Relaxed structures from a DFT study of interstitial C near the interface of SiO2 on 4H-SiC(11-20)

They can include metastable forms and reference structures, such as a clean host or a free molecule. Learned potentials proposed many of the starting structures, and made any amorphous part.

A periodic cell (C81H4O57Si106, charge +2), relaxed in r2SCAN:
248
Lattice="10.6618 0 0 0 10.0772 0 0.455 0.5969 26.1351" pbc="T T T"
C 8.147 2.128 0.505
Si 2.848 0.176 0.58
C 2.863 2.095 0.566
C 4.587 7.097 0.647
Si 6.379 7.64 0.632
C 6.465 9.536 0.58
Si 8.171 0.229 0.682
Si 1.06 2.649 0.746
Si 6.374 2.741 0.731
Si 4.606 5.208 0.686
C 10.09 7.232 0.731
C 1.139 9.524 0.748
C 0.968 4.544 0.769
C 6.371 4.612 0.788
Si 9.957 5.367 0.759
Si 1.212 7.681 0.877
Si 5.503 0.17 2.105
Si 3.74 2.693 2.143
Si 9.062 2.743 2.105
Si 0.181 0.187 2.209
C 5.502 2.056 2.232
C 3.718 4.575 2.22
C 7.307 7.118 2.2
Si 3.75 7.734 2.223
Si 9.086 7.781 2.209
C 3.723 9.639 2.16
C 9.081 9.668 2.205
C 0.163 2.069 2.253
C 9.061 4.632 2.252
Si 1.941 5.178 2.272
Si 7.285 5.236 2.272
C 2.014 7.05 2.378
C 6.461 9.623 3.648
Si 2.856 0.204 3.688
Si 8.208 0.206 3.717
C 2.836 2.095 3.721
C 8.178 2.096 3.705
Si 6.399 2.704 3.737
Si 4.613 5.241 3.739
Si 6.419 7.741 3.729
Si 1.043 2.692 3.779
C 1.04 4.574 3.817
C 6.376 4.59 3.791
Si 9.93 5.22 3.79
C 4.64 7.131 3.762
C 9.937 7.126 3.784
Si 1.059 7.73 3.821
C 1.09 9.622 3.788
Si 5.617 0.177 5.161
Si 3.746 2.8 5.209
C 3.868 9.621 5.15
Si 0.172 0.161 5.322
C 0.167 2.047 5.33
C 5.499 2.078 5.288
Si 9.041 2.691 5.278
C 9.029 4.574 5.321
C 3.716 4.651 5.29
Si 1.918 5.216 5.334
Si 7.255 5.216 5.317
C 7.255 7.115 5.303
Si 3.722 7.731 5.296
Si 9.029 7.73 5.306
C 9.054 9.625 5.306
C 1.92 7.128 5.381
Si 3.46 0.532 6.598
Si 8.152 0.181 6.832
C 8.136 2.07 6.831
C 2.885 2.229 6.798
Si 6.37 2.716 6.832
Si 6.362 7.727 6.84
C 6.379 9.622 6.783
Si 1.021 2.673 6.865
C 1.019 4.561 6.879
C 6.352 4.594 6.859
Si 4.581 5.224 6.857
Si 9.884 5.175 6.868
C 4.571 7.133 6.862
C 9.855 7.067 6.869
Si 0.96 7.586 6.92
C 0.889 9.501 7.014
C 2.22 9.706 7.39
Si 5.509 0.242 8.288
C 3.257 9.508 8.349
C 10.775 2.033 8.413
C 5.463 2.1 8.386
Si 3.697 2.748 8.408
Si 8.992 2.684 8.397
C 3.679 4.608 8.413
C 8.998 4.565 8.407
Si 1.875 5.161 8.443
Si 7.222 5.206 8.41
C 1.854 7.038 8.45
C 7.209 7.101 8.393
Si 3.623 7.596 8.406
Si 8.978 7.708 8.415
C 8.927 9.603 8.417
Si 10.66 10.226 8.531
C 2.764 2.053 9.902
C 8.088 2.062 9.937
C 6.327 4.583 9.948
C 4.538 7.104 9.932
C 9.867 7.091 9.948
Si 6.311 7.722 9.924
C 6.22 9.619 9.884
Si 8.037 10.25 9.944
Si 0.971 2.674 9.982
Si 6.325 2.7 9.97
C 0.989 4.551 9.973
Si 4.553 5.206 9.969
Si 9.874 5.193 9.954
Si 0.968 7.7 9.991
C 0.92 9.602 10.017
Si 2.66 10.258 10.038
C 5.404 2.069 11.491
C 10.727 2.068 11.537
Si 3.631 2.682 11.468
Si 8.959 2.688 11.498
C 3.654 4.56 11.485
C 8.988 4.575 11.48
Si 1.883 5.196 11.52
Si 7.212 5.21 11.495
C 1.875 7.091 11.498
C 7.216 7.11 11.454
Si 3.643 7.704 11.475
Si 8.987 7.727 11.495
C 3.611 9.598 11.483
C 8.914 9.615 11.479
Si 5.37 10.26 11.475
Si 10.691 10.25 11.552
C 2.688 2.034 12.933
C 4.591 7.034 12.93
C 8.037 2.045 13.02
C 6.33 4.571 13.039
Si 4.549 5.156 13.047
Si 9.9 5.227 13.009
C 9.895 7.111 13.03
Si 6.325 7.738 12.983
C 6.234 9.629 12.996
Si 2.695 10.234 13.04
Si 8.012 10.226 13.029
Si 0.968 2.721 13.103
Si 6.287 2.69 13.07
C 1.031 4.615 13.081
Si 1.014 7.735 13.062
C 0.931 9.613 13.059
Si 3.801 7.676 14.441
Si 3.519 2.594 14.473
Si 8.925 2.728 14.482
C 8.986 4.607 14.508
Si 7.238 5.298 14.529
C 7.205 7.158 14.52
C 3.659 9.519 14.515
C 8.923 9.556 14.502
C 5.306 2.037 14.587
C 10.672 2.031 14.621
C 3.675 4.495 14.621
Si 1.942 5.322 14.645
C 2.019 7.201 14.566
Si 8.962 7.699 14.567
Si 5.386 10.221 14.611
Si 10.634 10.213 14.573
H 8.427 9.928 15.407
H 2.808 2.065 15.651
O 4.709 7.258 15.764
O 2.994 9.478 15.832
O 6.148 9.461 15.848
O 5.414 2.685 15.9
O 0.905 5.048 15.86
O 6.386 4.997 15.883
O 9.648 6.918 15.879
O 0.495 9.448 15.913
O 8.402 2.328 15.995
O 0.289 2.434 16.019
Si 4.939 4.279 16.033
Si 9.961 5.308 15.96
Si 6.247 7.814 16.009
Si 1.725 8.395 16.011
Si 9.635 2.793 16.985
O 9.54 4.414 17.252
O 6.921 7.479 17.442
O 1.626 7.57 17.376
O 4.309 4.613 17.461
O 9.661 2.039 18.371
Si 7.164 8.124 18.933
Si 4.542 4.26 19.02
Si 1.732 7.775 18.98
O 8.616 8.859 18.965
O 5.856 9.061 19.144
O 3.321 7.998 19.203
O 4.037 2.77 19.287
O 6.116 4.332 19.357
O 0.643 8.92 19.359
O 3.67 10.395 19.627
Si 9.298 2.085 19.946
O 3.723 5.274 19.942
O 1.393 6.468 19.878
Si 4.403 9.003 19.851
Si 9.84 9.19 20.002
Si 3.301 1.724 20.245
O 1.716 2.011 20.241
O 7.746 2.434 20.164
O 7.199 7.09 20.167
O 9.673 0.633 20.494
Si 6.875 3.697 20.643
O 10.153 3.178 20.766
Si 2.449 5.687 20.839
Si 0.986 2.966 21.319
O 7.758 4.855 21.324
O 9.738 8.356 21.375
O 4.606 8.622 21.408
O 1.712 4.399 21.455
Si 7.192 6.336 21.598
O 5.8 3.262 21.748
O 3.726 1.763 21.804
O 3.026 6.596 22.057
O 5.673 6.331 22.175
Si 4.428 7.345 22.38
Si 5.016 2.199 22.648
O 1.032 2.266 22.796
O 8.126 6.98 22.758
Si 9.016 8.327 22.809
O 5.937 0.923 22.958
O 8.033 9.567 23.124
Si 7.229 0.661 23.884
O 8.121 2.023 23.91
O 4.454 7.884 23.905
O 4.569 2.88 24.038
O 10.084 3.788 24.044
O 10.17 8.266 23.958
Si 0.892 3.124 24.15
O 2.252 4.021 24.337
O 7.624 4.561 24.419
Si 8.682 3.307 24.709
Si 3.674 3.676 25.092
O 7.484 7.432 25.448
Si 4 8.36 25.356
Si 10.348 8.982 25.382
O 6.521 10.478 25.356
O 4.351 5.104 25.513
Si 7.804 5.808 25.467
O 1.016 9.957 25.529
O 3.913 10 25.453
O 9.204 10.122 25.51
O 0.791 2.454 25.634
H 6.053 2.88 25.716
O 9.411 5.668 25.666
O 2.518 7.745 25.709
H 1.953 5.537 26.033

A periodic cell (C81H4O57Si106, charge +3, net moment 1 μB), relaxed in r2SCAN:
248
Lattice="10.6618 0 0 0 10.0772 0 0.455 0.5969 26.1351" pbc="T T T"
Si 2.824 0.203 0.507
C 2.836 2.125 0.535
C 8.115 2.154 0.493
C 4.567 7.12 0.625
Si 6.359 7.664 0.627
C 6.445 9.556 0.578
Si 8.135 0.257 0.668
Si 1.033 2.685 0.717
Si 6.346 2.77 0.72
Si 4.585 5.234 0.666
Si 9.931 5.398 0.747
C 10.062 7.266 0.724
C 1.104 9.557 0.69
C 0.944 4.579 0.75
C 6.348 4.64 0.78
Si 1.187 7.713 0.853
Si 0.128 0.225 2.133
Si 5.483 0.197 2.1
Si 3.716 2.721 2.112
Si 9.027 2.777 2.088
C 3.711 9.657 2.065
C 0.129 2.105 2.223
C 5.474 2.083 2.223
C 3.695 4.603 2.205
C 9.034 4.664 2.244
Si 1.922 5.214 2.247
C 7.279 7.151 2.205
Si 3.737 7.754 2.195
Si 9.054 7.812 2.202
C 9.029 9.702 2.202
Si 7.256 5.268 2.268
C 1.996 7.085 2.356
Si 2.831 0.209 3.543
Si 8.157 0.244 3.721
C 2.8 2.108 3.69
C 8.141 2.131 3.698
Si 1.017 2.746 3.732
Si 6.359 2.729 3.738
Si 4.592 5.264 3.73
Si 6.396 7.773 3.741
C 1.052 9.651 3.682
C 6.391 9.66 3.703
C 1.02 4.617 3.796
C 6.354 4.618 3.79
Si 9.905 5.254 3.779
C 4.62 7.155 3.753
C 9.917 7.157 3.775
Si 1.033 7.753 3.792
Si 0.15 0.282 5.144
C 3.721 9.642 5.071
Si 5.488 0.219 5.23
Si 3.713 2.813 5.197
C 0.118 2.127 5.288
C 5.458 2.11 5.288
Si 8.987 2.739 5.268
C 9.011 4.62 5.324
C 3.692 4.666 5.281
Si 1.902 5.245 5.317
Si 7.232 5.243 5.319
C 7.253 7.145 5.314
Si 3.697 7.751 5.281
Si 9.036 7.757 5.31
C 9.077 9.656 5.326
C 1.908 7.155 5.355
Si 2.639 0.526 6.146
C 2.765 2.232 6.734
Si 8.128 0.2 6.848
C 8.115 2.088 6.832
Si 6.332 2.704 6.842
Si 0.969 2.76 6.838
Si 4.568 5.225 6.85
Si 6.349 7.745 6.847
C 6.322 9.636 6.821
C 0.996 4.621 6.874
C 6.338 4.595 6.865
Si 9.879 5.229 6.866
C 4.557 7.138 6.867
C 9.902 7.134 6.875
Si 1.036 7.611 6.929
C 1.277 9.517 7.223
C 2.624 9.713 7.633
C 5.426 2.044 8.386
C 10.78 2.062 8.402
Si 3.659 2.665 8.371
Si 8.987 2.694 8.391
C 3.673 4.556 8.399
C 9.004 4.58 8.405
Si 1.889 5.16 8.442
Si 7.224 5.208 8.405
C 7.229 7.107 8.397
Si 9.005 7.725 8.418
C 8.996 9.619 8.405
Si 5.435 10.23 8.389
C 1.899 7.036 8.47
Si 3.679 7.58 8.467
Si 10.743 10.263 8.536
C 3.618 9.492 8.589
C 2.765 2.014 9.918
C 8.098 2.05 9.939
Si 6.32 2.666 9.945
C 6.344 4.549 9.949
Si 6.354 7.703 9.949
C 6.307 9.597 9.944
Si 0.987 2.667 9.982
C 1.004 4.544 9.977
Si 4.57 5.156 9.962
Si 9.889 5.19 9.951
C 4.59 7.044 9.974
C 9.894 7.087 9.955
Si 1 7.692 10
C 0.965 9.595 10.041
Si 8.091 10.235 9.959
Si 2.724 10.208 10.11
C 5.416 2.037 11.501
C 10.743 2.055 11.547
Si 3.643 2.657 11.459
Si 8.971 2.675 11.493
C 3.672 4.532 11.494
C 9.011 4.558 11.488
Si 1.904 5.182 11.519
Si 7.237 5.182 11.489
C 1.908 7.077 11.514
C 7.256 7.078 11.479
Si 3.683 7.675 11.5
Si 9.026 7.711 11.507
C 8.966 9.6 11.501
Si 5.423 10.223 11.508
C 3.663 9.569 11.572
Si 10.734 10.234 11.569
C 2.713 2.012 12.946
C 8.047 2.018 13.04
Si 6.308 2.671 13.029
Si 4.575 5.134 13.042
Si 9.927 5.211 13.014
C 4.628 7.011 12.963
C 9.932 7.094 13.046
Si 6.369 7.701 13.004
C 6.286 9.597 13.037
Si 8.062 10.197 13.047
Si 0.982 2.71 13.105
C 6.351 4.537 13.051
C 1.06 4.602 13.088
Si 1.049 7.723 13.072
C 0.972 9.599 13.083
Si 2.734 10.214 13.086
Si 3.508 2.599 14.47
Si 8.95 2.711 14.492
C 9.021 4.586 14.516
Si 7.278 5.263 14.535
C 7.242 7.119 14.545
Si 3.852 7.643 14.48
C 8.963 9.531 14.527
C 10.696 2.014 14.626
C 3.704 4.475 14.626
Si 1.964 5.311 14.647
C 2.062 7.199 14.586
Si 9.001 7.673 14.584
C 3.688 9.522 14.59
Si 5.475 10.158 14.648
Si 10.67 10.197 14.587
C 5.334 1.99 14.664
H 8.472 9.905 15.434
H 2.848 2.054 15.672
O 4.752 7.213 15.797
O 5.473 2.647 15.884
O 6.422 4.925 15.886
O 0.941 5.036 15.869
O 9.691 6.898 15.894
O 3.06 9.442 15.887
O 6.202 9.407 15.897
O 0.556 9.461 15.931
O 8.422 2.311 16
O 0.309 2.424 16.018
Si 4.947 4.29 16.039
Si 9.994 5.287 15.976
Si 6.299 7.757 16.047
Si 1.753 8.379 16.047
Si 9.656 2.77 16.998
O 9.569 4.391 17.262
O 1.623 7.544 17.394
O 4.307 4.575 17.455
O 6.965 7.397 17.466
O 9.673 2.002 18.37
Si 4.533 4.261 19.035
Si 1.713 7.766 19.003
Si 7.175 8.079 18.953
O 8.609 8.841 18.967
O 5.852 9 19.112
O 3.293 8.023 19.211
O 3.96 2.803 19.305
O 6.112 4.303 19.341
O 0.623 8.908 19.367
O 3.751 10.415 19.616
Si 4.413 8.99 19.85
Si 9.297 2.068 19.947
O 3.745 5.331 19.916
O 1.382 6.453 19.889
Si 9.822 9.176 20.016
O 7.745 2.422 20.145
O 1.689 1.925 20.246
O 7.206 7.061 20.191
Si 3.285 1.705 20.253
O 9.656 0.619 20.509
Si 6.869 3.675 20.636
O 10.159 3.171 20.744
Si 2.457 5.673 20.83
Si 0.987 2.93 21.301
O 7.747 4.825 21.336
O 1.762 4.343 21.398
O 9.703 8.337 21.381
O 4.616 8.595 21.399
Si 7.181 6.305 21.621
O 5.773 3.236 21.715
O 3.691 1.755 21.814
O 3.014 6.575 22.059
O 5.657 6.296 22.179
Si 4.421 7.322 22.376
Si 4.988 2.198 22.644
O 1.009 2.266 22.791
O 8.101 6.965 22.781
Si 8.979 8.322 22.815
O 5.902 0.921 22.962
O 7.998 9.564 23.129
Si 7.198 0.667 23.882
O 8.083 2.035 23.902
O 4.446 7.871 23.895
O 4.549 2.914 24.018
O 10.05 3.8 24.019
O 10.137 8.268 23.956
Si 0.86 3.143 24.13
O 2.219 4.046 24.315
O 7.595 4.582 24.413
Si 8.65 3.324 24.691
Si 3.646 3.71 25.065
Si 3.976 8.376 25.328
O 7.473 7.458 25.449
Si 10.318 9.004 25.364
O 3.869 10.017 25.38
O 6.486 10.498 25.358
O 4.325 5.134 25.495
Si 7.785 5.832 25.457
O 0.997 9.968 25.473
O 9.187 10.155 25.503
O 0.76 2.48 25.617
H 6.02 2.909 25.708
O 9.392 5.687 25.652
O 2.496 7.762 25.695
H 1.923 5.574 26.013

A periodic cell (C81H4O57Si106, charge +4), relaxed in r2SCAN:
248
Lattice="10.6618 0 0 0 10.0772 0 0.455 0.5969 26.1351" pbc="T T T"
Si 2.83 0.214 0.5
C 2.836 2.128 0.532
C 8.112 2.153 0.49
C 4.563 7.121 0.622
Si 6.359 7.657 0.62
C 6.438 9.554 0.563
Si 8.141 0.263 0.667
Si 1.032 2.685 0.707
Si 6.343 2.771 0.714
C 0.942 4.579 0.748
Si 4.584 5.233 0.659
Si 9.926 5.391 0.743
C 10.06 7.262 0.725
C 1.105 9.556 0.675
C 6.347 4.641 0.774
Si 1.182 7.697 0.855
Si 0.123 0.223 2.142
Si 5.485 0.2 2.099
Si 3.715 2.723 2.109
Si 9.024 2.774 2.087
C 3.708 9.656 2.063
C 0.129 2.103 2.217
C 5.472 2.084 2.22
C 3.693 4.604 2.202
C 9.032 4.661 2.242
Si 1.92 5.21 2.244
C 7.277 7.151 2.202
Si 3.739 7.753 2.193
Si 9.05 7.808 2.205
C 9.028 9.699 2.204
Si 7.252 5.265 2.264
C 1.996 7.087 2.357
Si 2.834 0.211 3.546
Si 8.15 0.244 3.721
C 2.8 2.107 3.69
C 8.139 2.129 3.697
Si 1.02 2.746 3.729
Si 6.357 2.729 3.737
Si 4.59 5.262 3.729
Si 6.394 7.771 3.74
C 1.055 9.647 3.681
C 6.387 9.659 3.701
C 1.019 4.615 3.795
C 6.352 4.617 3.787
Si 9.903 5.251 3.778
C 4.619 7.154 3.752
C 9.916 7.154 3.774
Si 1.032 7.748 3.795
Si 0.136 0.288 5.129
C 3.719 9.64 5.078
Si 5.487 0.219 5.231
Si 3.713 2.809 5.198
C 0.116 2.127 5.285
C 5.458 2.109 5.287
Si 8.985 2.741 5.267
C 9.009 4.62 5.323
C 3.691 4.663 5.281
Si 1.903 5.241 5.317
Si 7.23 5.243 5.317
C 7.253 7.144 5.312
Si 3.697 7.748 5.281
Si 9.035 7.755 5.309
C 9.073 9.654 5.322
C 1.908 7.153 5.355
Si 2.626 0.52 6.145
C 2.766 2.22 6.737
Si 8.128 0.201 6.849
C 8.115 2.088 6.832
Si 6.331 2.705 6.841
Si 0.968 2.758 6.839
Si 4.568 5.222 6.849
Si 6.351 7.743 6.847
C 6.322 9.635 6.82
C 0.996 4.619 6.873
C 6.338 4.595 6.864
Si 9.879 5.228 6.866
C 4.559 7.136 6.864
C 9.902 7.134 6.875
Si 1.037 7.601 6.929
C 1.281 9.513 7.234
C 2.609 9.696 7.65
C 5.425 2.044 8.386
C 10.779 2.064 8.402
Si 3.659 2.665 8.373
Si 8.986 2.696 8.392
C 3.673 4.555 8.399
C 9.003 4.581 8.405
Si 1.889 5.158 8.443
Si 7.224 5.208 8.406
C 7.23 7.108 8.397
Si 9.005 7.725 8.42
C 8.996 9.619 8.404
Si 5.445 10.234 8.389
C 1.901 7.035 8.471
Si 3.682 7.572 8.462
Si 10.738 10.269 8.545
C 3.62 9.5 8.582
C 2.765 2.018 9.92
C 8.096 2.052 9.94
Si 6.32 2.668 9.949
C 6.307 9.598 9.942
Si 0.986 2.671 9.983
C 1.003 4.546 9.979
C 6.343 4.551 9.95
Si 4.57 5.156 9.963
Si 9.889 5.192 9.953
C 4.59 7.048 9.974
C 9.895 7.089 9.955
Si 1 7.693 10.003
Si 6.356 7.704 9.95
C 0.966 9.597 10.043
Si 8.09 10.238 9.961
Si 2.721 10.218 10.116
C 5.416 2.039 11.503
C 10.742 2.058 11.547
Si 3.644 2.66 11.461
Si 8.971 2.679 11.493
C 3.672 4.535 11.496
C 9.011 4.56 11.488
Si 1.905 5.184 11.521
Si 7.237 5.184 11.491
C 1.909 7.078 11.516
C 7.257 7.08 11.479
Si 3.683 7.674 11.503
Si 9.026 7.713 11.508
C 8.966 9.602 11.501
Si 5.424 10.226 11.508
C 3.664 9.568 11.57
Si 10.731 10.238 11.573
C 2.711 2.014 12.948
C 8.051 2.019 13.042
Si 6.308 2.671 13.035
Si 4.578 5.133 13.047
Si 9.928 5.214 13.018
C 4.63 7.013 12.965
C 9.932 7.098 13.047
Si 6.372 7.702 13.007
C 6.285 9.598 13.036
Si 8.063 10.201 13.05
Si 0.982 2.713 13.103
C 6.353 4.538 13.052
C 1.06 4.603 13.09
Si 1.05 7.723 13.075
C 0.971 9.601 13.085
Si 2.732 10.219 13.085
Si 3.511 2.596 14.476
Si 8.949 2.718 14.496
C 9.023 4.591 14.519
Si 7.28 5.266 14.54
C 7.243 7.124 14.548
Si 3.858 7.636 14.486
C 8.961 9.536 14.529
C 10.698 2.018 14.631
C 3.706 4.474 14.629
Si 1.97 5.308 14.65
C 2.065 7.204 14.588
Si 9.004 7.675 14.589
C 3.681 9.523 14.592
Si 10.673 10.199 14.592
C 5.329 1.992 14.664
Si 5.48 10.164 14.651
H 8.473 9.911 15.438
H 2.845 2.051 15.676
O 4.753 7.219 15.805
O 5.483 2.654 15.884
O 6.422 4.936 15.888
O 0.946 5.04 15.87
O 9.697 6.903 15.895
O 6.202 9.41 15.897
O 0.555 9.464 15.935
O 3.056 9.453 15.876
O 8.427 2.312 16.003
O 0.311 2.428 16.014
Si 4.952 4.285 16.047
Si 9.997 5.291 15.982
Si 6.302 7.76 16.055
Si 1.751 8.382 16.054
Si 9.656 2.773 17.005
O 9.573 4.394 17.264
O 1.629 7.545 17.396
O 4.307 4.581 17.458
O 6.971 7.4 17.469
O 9.68 1.999 18.371
Si 4.534 4.258 19.037
Si 1.718 7.763 19.01
Si 7.179 8.083 18.958
O 8.614 8.843 18.967
O 5.854 9.003 19.113
O 3.301 8.011 19.212
O 3.974 2.791 19.295
O 6.114 4.307 19.34
O 0.629 8.907 19.369
O 3.737 10.405 19.614
Si 4.414 8.988 19.849
Si 9.298 2.066 19.949
O 3.741 5.316 19.925
O 1.382 6.449 19.891
Si 9.827 9.177 20.015
O 7.745 2.418 20.14
Si 3.284 1.703 20.243
O 1.69 1.937 20.235
O 7.21 7.066 20.196
O 9.66 0.618 20.512
Si 6.872 3.674 20.632
O 10.155 3.171 20.746
Si 2.454 5.67 20.836
Si 0.986 2.932 21.297
O 7.749 4.822 21.336
O 1.753 4.346 21.414
O 9.706 8.336 21.381
O 4.62 8.595 21.4
Si 7.183 6.301 21.621
O 5.779 3.233 21.715
O 3.687 1.756 21.806
O 3.015 6.575 22.062
O 5.661 6.293 22.184
Si 4.424 7.319 22.371
Si 4.983 2.197 22.634
O 1.009 2.26 22.788
O 8.104 6.957 22.786
Si 8.98 8.314 22.809
O 5.893 0.916 22.958
O 7.999 9.555 23.142
Si 7.192 0.666 23.867
O 8.084 2.027 23.902
O 4.448 7.87 23.894
O 4.548 2.908 24.015
O 10.049 3.8 24.017
O 10.14 8.262 23.956
Si 0.86 3.142 24.12
O 2.215 4.049 24.316
O 7.591 4.576 24.408
Si 8.649 3.322 24.679
Si 3.646 3.712 25.053
Si 3.975 8.376 25.321
Si 7.783 5.83 25.445
O 7.474 7.458 25.444
Si 10.308 8.985 25.365
O 3.872 10.02 25.38
O 6.488 10.516 25.361
O 4.323 5.136 25.49
O 0.988 9.978 25.491
O 9.2 10.157 25.511
O 0.759 2.477 25.611
O 9.389 5.688 25.647
H 6.019 2.907 25.702
O 2.487 7.773 25.688
H 1.92 5.573 26.007

A periodic cell (C81H4O57Si106, charge +2), relaxed in r2SCAN:
248
Lattice="10.6618 0 0 0 10.0772 0 0.455 0.5969 26.1351" pbc="T T T"
Si 2.826 0.201 0.511
C 2.836 2.123 0.537
C 8.117 2.153 0.494
C 4.568 7.119 0.626
Si 6.36 7.663 0.63
C 6.446 9.555 0.579
Si 8.137 0.256 0.672
Si 1.034 2.682 0.717
Si 6.347 2.769 0.723
Si 4.587 5.232 0.669
C 10.064 7.264 0.723
C 1.105 9.555 0.69
C 0.945 4.577 0.751
C 6.35 4.639 0.781
Si 9.932 5.396 0.751
Si 1.189 7.711 0.854
Si 0.13 0.222 2.135
Si 5.485 0.195 2.104
Si 3.716 2.719 2.116
Si 9.028 2.775 2.093
C 3.713 9.655 2.066
C 0.13 2.103 2.222
C 5.475 2.081 2.223
C 3.697 4.601 2.205
C 9.036 4.662 2.245
C 7.28 7.15 2.205
Si 3.739 7.753 2.198
Si 9.056 7.811 2.205
C 9.03 9.7 2.203
Si 1.924 5.212 2.25
Si 7.258 5.266 2.272
C 1.997 7.083 2.355
Si 2.833 0.207 3.549
Si 8.161 0.241 3.727
C 2.801 2.106 3.689
C 8.142 2.129 3.698
Si 1.018 2.744 3.735
Si 6.359 2.727 3.743
Si 4.593 5.262 3.734
Si 6.398 7.772 3.745
C 1.054 9.648 3.678
C 6.393 9.659 3.704
C 1.022 4.615 3.796
C 6.355 4.616 3.79
Si 9.906 5.252 3.783
C 4.622 7.154 3.753
C 9.918 7.155 3.774
Si 1.036 7.751 3.794
C 3.72 9.641 5.074
Si 5.489 0.217 5.236
Si 0.162 0.281 5.152
Si 3.713 2.809 5.202
C 0.119 2.127 5.286
C 5.46 2.108 5.287
Si 8.989 2.737 5.272
C 9.012 4.618 5.323
C 3.694 4.663 5.281
Si 1.903 5.241 5.321
Si 7.233 5.241 5.324
C 7.256 7.143 5.312
Si 3.698 7.749 5.287
Si 9.039 7.756 5.314
C 9.083 9.655 5.325
C 1.909 7.153 5.354
Si 2.63 0.525 6.15
C 2.766 2.23 6.734
C 8.118 2.086 6.83
Si 6.333 2.701 6.848
Si 0.97 2.758 6.843
C 6.324 9.633 6.819
Si 8.131 0.197 6.852
C 0.998 4.619 6.872
C 6.341 4.593 6.864
Si 4.57 5.221 6.856
Si 9.88 5.225 6.871
C 4.559 7.135 6.866
C 9.903 7.13 6.873
Si 1.037 7.604 6.934
Si 6.352 7.742 6.852
C 1.279 9.503 7.23
C 2.621 9.705 7.635
C 5.43 2.042 8.385
C 10.783 2.059 8.399
Si 3.663 2.66 8.379
Si 8.988 2.69 8.397
C 3.676 4.552 8.398
C 9.006 4.577 8.403
Si 1.892 5.155 8.448
Si 7.225 5.203 8.413
C 7.231 7.104 8.395
Si 9.006 7.721 8.423
C 8.998 9.615 8.402
Si 5.437 10.229 8.393
C 1.901 7.031 8.469
Si 3.681 7.575 8.473
Si 10.743 10.261 8.545
C 3.622 9.486 8.582
C 2.771 2.01 9.917
C 8.101 2.048 9.935
C 6.347 4.547 9.947
C 6.308 9.595 9.938
Si 0.993 2.661 9.99
Si 6.322 2.661 9.96
C 1.006 4.539 9.975
Si 4.573 5.149 9.971
Si 9.891 5.185 9.957
C 4.592 7.038 9.971
C 9.896 7.083 9.952
Si 1.001 7.688 10.005
Si 6.355 7.702 9.953
C 0.967 9.59 10.04
Si 8.091 10.233 9.964
Si 2.726 10.207 10.114
C 5.427 2.039 11.504
C 10.749 2.05 11.542
Si 3.651 2.648 11.476
Si 8.978 2.669 11.499
C 3.675 4.525 11.493
C 9.013 4.555 11.483
Si 1.909 5.174 11.526
Si 7.235 5.179 11.5
C 1.908 7.07 11.511
C 7.256 7.078 11.475
Si 3.685 7.669 11.503
Si 9.023 7.708 11.509
C 8.966 9.597 11.498
Si 5.424 10.227 11.512
C 3.664 9.563 11.564
Si 10.734 10.231 11.574
C 2.713 2.004 12.948
C 8.063 2.021 13.024
C 6.358 4.542 13.046
Si 9.928 5.204 13.014
C 4.626 7.002 12.957
C 9.93 7.088 13.041
Si 6.361 7.708 13.003
C 6.279 9.601 13.034
Si 8.053 10.201 13.046
Si 0.995 2.699 13.11
Si 6.312 2.662 13.079
C 1.058 4.593 13.086
Si 4.576 5.125 13.054
Si 1.048 7.713 13.076
C 0.97 9.59 13.08
Si 2.735 10.206 13.091
Si 3.547 2.566 14.484
Si 8.951 2.706 14.482
C 9.016 4.583 14.512
Si 7.268 5.27 14.535
C 7.24 7.129 14.536
Si 3.834 7.648 14.465
C 8.961 9.53 14.52
C 5.336 2.01 14.604
C 10.696 2.008 14.627
C 3.701 4.466 14.626
C 2.05 7.175 14.583
Si 8.996 7.673 14.578
C 3.693 9.492 14.565
Si 5.424 10.192 14.643
Si 10.668 10.191 14.586
Si 1.97 5.295 14.652
H 8.463 9.9 15.425
H 2.834 2.037 15.662
O 4.744 7.221 15.783
O 5.432 2.662 15.917
O 0.935 5.016 15.867
O 6.415 4.966 15.889
O 9.684 6.893 15.89
O 0.543 9.439 15.927
O 3.046 9.424 15.89
O 6.186 9.429 15.879
O 8.419 2.307 15.993
O 0.308 2.409 16.027
Si 4.963 4.259 16.036
Si 9.991 5.281 15.966
Si 6.28 7.78 16.024
Si 1.754 8.366 16.03
Si 9.65 2.768 16.986
O 9.563 4.389 17.258
O 1.614 7.539 17.391
O 4.32 4.609 17.454
O 6.948 7.436 17.457
O 9.659 2.009 18.37
Si 7.165 8.105 18.936
Si 4.54 4.267 19.015
Si 1.713 7.766 18.99
O 8.605 8.863 18.969
O 5.847 9.03 19.129
O 3.297 8.005 19.216
O 4.013 2.786 19.291
O 6.114 4.33 19.356
O 0.628 8.913 19.369
O 3.698 10.403 19.62
Si 4.4 8.996 19.845
Si 9.292 2.078 19.942
O 3.726 5.295 19.928
O 1.376 6.459 19.889
Si 9.825 9.189 20.008
Si 3.292 1.721 20.236
O 1.702 1.981 20.232
O 7.742 2.429 20.16
O 7.204 7.083 20.178
O 9.665 0.631 20.509
Si 6.871 3.691 20.64
O 10.151 3.179 20.746
Si 2.448 5.68 20.83
Si 0.981 2.953 21.3
O 7.752 4.844 21.333
O 1.73 4.375 21.433
O 9.706 8.351 21.378
O 4.606 8.612 21.402
Si 7.18 6.324 21.604
O 5.787 3.254 21.735
O 3.701 1.768 21.8
O 3.014 6.586 22.055
O 5.657 6.311 22.168
Si 4.419 7.334 22.369
Si 4.991 2.206 22.64
O 1.011 2.27 22.786
O 8.096 6.979 22.772
Si 8.98 8.331 22.808
O 5.902 0.927 22.962
O 8.001 9.574 23.13
Si 7.197 0.673 23.882
O 8.084 2.038 23.905
O 4.447 7.872 23.894
O 4.544 2.908 24.02
O 10.052 3.801 24.021
O 10.135 8.271 23.954
Si 0.863 3.144 24.127
O 2.22 4.048 24.317
O 7.598 4.584 24.413
Si 8.652 3.326 24.695
Si 3.647 3.708 25.068
Si 3.978 8.374 25.329
O 7.475 7.458 25.45
Si 10.319 9.003 25.365
O 3.871 10.016 25.382
O 6.487 10.5 25.359
O 4.327 5.132 25.496
Si 7.786 5.832 25.46
O 0.999 9.965 25.47
O 9.19 10.156 25.506
O 0.763 2.478 25.614
H 6.023 2.912 25.708
O 9.393 5.687 25.654
O 2.497 7.761 25.694
H 1.924 5.573 26.013
